Relaxed structures: P63/mmc AuSn(10-11) on P3121 BiPO4(10-10)

3 cells of AuSn(10-11) on 2 of BiPO4(10-10), with [01-1-1] along [1-213]; the film is strained by +3.3% and −0.9% in the plane and −1.3% along its normal. The learned potential PET-MAD placed the film on the substrate, for up to three pairs of terminations. DFT then relaxed up to 6 Å on each side of the interface, with the rest of the substrate held and the rest of the film rigid, and the same atoms of each slab alone.

The interface (24 Au, 18 Bi, 72 O, 18 P and 24 Sn atoms), relaxed in r2SCAN+rVV10:
156
Lattice="6.4439 6.9527 0 -6.4439 6.9527 0 0 0 43.2" pbc="T T F"
O -3.292 8.64 6.858
O 3.152 8.64 6.858
O -1.29 6.985 7.146
O 5.154 6.985 7.146
P -2.158 7.973 7.839
P 4.286 7.973 7.839
Bi -4.974 8.034 8.032
Bi 1.47 8.034 8.032
O -1.218 2.151 8.398
O -1.218 9.103 8.398
O -3.237 4.658 8.896
O 3.207 4.658 8.896
O -3.097 7.484 9.02
O 3.347 7.484 9.02
O 1.252 2.928 9.125
O 1.252 9.881 9.125
Bi -1.199 3.725 9.865
P 2.279 3.913 9.867
Bi -1.199 10.678 9.865
P 2.279 10.866 9.867
O 1.354 4.788 10.733
O -3.17 10.019 10.742
O 3.274 10.019 10.742
O 1.354 11.74 10.733
O -0.821 1.936 11.228
O -0.821 8.889 11.228
O -1.111 4.829 12.083
O -1.111 11.781 12.083
O -5.628 7.21 12.163
O 0.816 7.21 12.163
P 0 1.528 12.471
P 0 8.48 12.471
Bi -3.222 8.619 12.711
Bi 3.222 8.619 12.711
O 1.028 2.611 12.845
O -3.176 6.088 12.826
O 3.268 6.088 12.826
O 1.027 9.564 12.845
Bi 1.074 5.143 12.96
Bi 1.074 12.095 12.96
P -2.148 5.004 13.201
P 4.296 5.004 13.201
O -2.99 3.75 13.479
O 3.454 3.75 13.479
O -1.028 1.31 13.597
O -1.028 8.263 13.597
O -1.306 5.39 14.425
O -1.306 12.343 14.425
O -3.454 8.242 14.9
O 2.99 8.242 14.9
O -5.323 6.508 15.095
O 1.12 6.508 15.095
Bi -1.074 7.097 15.846
Bi 5.37 7.097 15.846
P -4.296 7.374 15.846
P 2.148 7.374 15.846
O -3.268 6.508 16.598
O 3.176 6.508 16.598
O -5.138 8.242 16.793
O 1.306 8.242 16.793
O -0.842 5.39 17.267
O -0.842 12.343 17.267
O -1.12 1.31 18.096
O -1.12 8.263 18.096
O 0.842 3.75 18.214
O 0.842 10.703 18.214
P 0 5.004 18.492
P 0 11.957 18.492
Bi -3.222 5.143 18.732
Bi 3.222 5.143 18.732
O -3.176 9.564 18.847
O 3.268 9.564 18.847
O -5.416 6.088 18.867
O 1.028 6.088 18.867
Bi 1.074 1.666 18.982
Bi 1.074 8.619 18.982
P -2.153 8.483 19.212
P 4.326 8.508 19.251
O -2.968 7.223 19.53
O -1.03 4.809 19.618
O 3.499 7.238 19.563
O -1.04 11.716 19.613
O -1.258 2.031 20.425
O -1.288 8.906 20.421
O 3.084 4.76 20.943
O 1.134 3.116 20.98
O -3.385 4.784 20.952
O 1.04 10.185 20.969
Bi -0.83 3.855 21.831
Bi -1.118 10.509 21.838
P 2.181 10.789 21.796
P 2.192 3.868 21.859
O -6.01 7.181 22.071
O 3.108 9.683 22.339
O -3.26 9.838 22.513
O -1.538 6.456 22.644
O 1.319 4.681 22.803
O -0.221 8.703 22.889
O 1.57 11.605 22.947
P -0.423 0.734 23.215
Bi 2.55 7.675 23.245
O -0.674 2.246 23.284
Bi -3.974 6.68 23.324
O 4.684 6.921 23.337
P -0.839 7.456 23.56
O 0.352 6.814 24.308
O -5.97 7.432 24.509
O -1.945 7.925 24.554
Sn 2.628 8.995 25.952
Sn 0.553 2.031 26.098
Au 2.591 4.062 26.085
Au -1.641 3.883 26.201
Sn -3.816 5.49 26.161
Sn 4.813 5.625 26.245
Sn 0.408 5.662 26.182
Sn -1.777 9.105 26.292
Au 0.455 10.815 26.258
Au 0.51 8.044 27.599
Au 4.769 8.104 27.564
Au -3.853 7.943 27.661
Sn -1.64 3.641 29.017
Sn 2.608 3.613 28.951
Sn 0.459 10.551 29.038
Au -3.829 5.484 29.087
Au 4.741 5.516 29.096
Au 0.513 5.586 29.2
Sn 0.434 0.506 29.419
Sn -1.667 7.474 29.437
Sn 2.655 7.499 29.391
Au 0.474 3.166 30.748
Au -1.674 10.119 30.748
Au 2.622 10.119 30.748
Sn -3.821 5.781 32.045
Sn 0.475 5.781 32.045
Sn 4.771 5.781 32.045
Au 0.474 0.753 32.29
Au -1.674 7.706 32.29
Au 2.622 7.706 32.29
Sn -1.673 2.652 32.515
Sn -3.821 9.605 32.515
Sn 0.475 9.605 32.515
Au -1.675 5.226 33.789
Au 2.621 5.226 33.789
Au 0.473 12.179 33.789
Sn 0.475 1.041 35.035
Sn -1.673 7.994 35.035
Sn 2.623 7.994 35.035
Au -1.672 2.841 35.407
Au 2.624 2.841 35.407
Au 0.476 9.794 35.407
Sn -3.821 4.59 35.675
Sn 0.475 4.59 35.675
Sn -1.673 11.543 35.675
Au -3.822 7.12 36.414
Au 0.474 7.12 36.414
Au 4.77 7.12 36.414

The strained slab of P63/mmc AuSn(10-11) alone (24 Au and 24 Sn atoms), relaxed in r2SCAN+rVV10:
48
Lattice="6.4439 6.9527 0 -6.4439 6.9527 0 0 0 24" pbc="T T F"
Sn 0.58 1.985 6.702
Sn -1.566 8.937 6.704
Sn 2.73 8.938 6.702
Au -1.572 3.903 7.077
Au 2.723 3.903 7.08
Au 0.575 10.855 7.079
Sn -3.721 5.578 7.161
Sn 0.576 5.58 7.162
Sn 4.871 5.579 7.16
Au -3.712 8.137 8.402
Au 0.586 8.137 8.404
Au 4.88 8.136 8.404
Sn -1.559 3.697 9.821
Sn 2.737 3.696 9.822
Sn 0.589 10.65 9.821
Au -3.709 5.638 10.006
Au 0.586 5.638 10.006
Au 4.882 5.637 10.006
Sn -5.858 7.569 10.203
Sn -1.562 7.57 10.202
Sn 2.734 7.569 10.204
Au 0.59 3.202 11.561
Au -1.558 10.154 11.561
Au 2.738 10.154 11.561
Sn -3.705 5.817 12.857
Sn 0.591 5.817 12.857
Sn 4.887 5.817 12.857
Au 0.59 0.789 13.102
Au -1.558 7.741 13.102
Au 2.738 7.741 13.102
Sn -1.557 2.688 13.328
Sn -3.705 9.641 13.328
Sn 0.591 9.641 13.328
Au -1.559 5.262 14.601
Au 2.737 5.262 14.601
Au 0.589 12.215 14.601
Sn 0.591 1.077 15.848
Sn -1.557 8.03 15.848
Sn 2.739 8.03 15.848
Au -1.556 2.877 16.22
Au -3.704 9.83 16.22
Au 0.592 9.83 16.22
Sn -3.705 4.626 16.487
Sn 0.591 4.626 16.487
Sn -1.557 11.579 16.487
Au -3.706 7.156 17.227
Au 0.59 7.156 17.227
Au 4.886 7.156 17.227
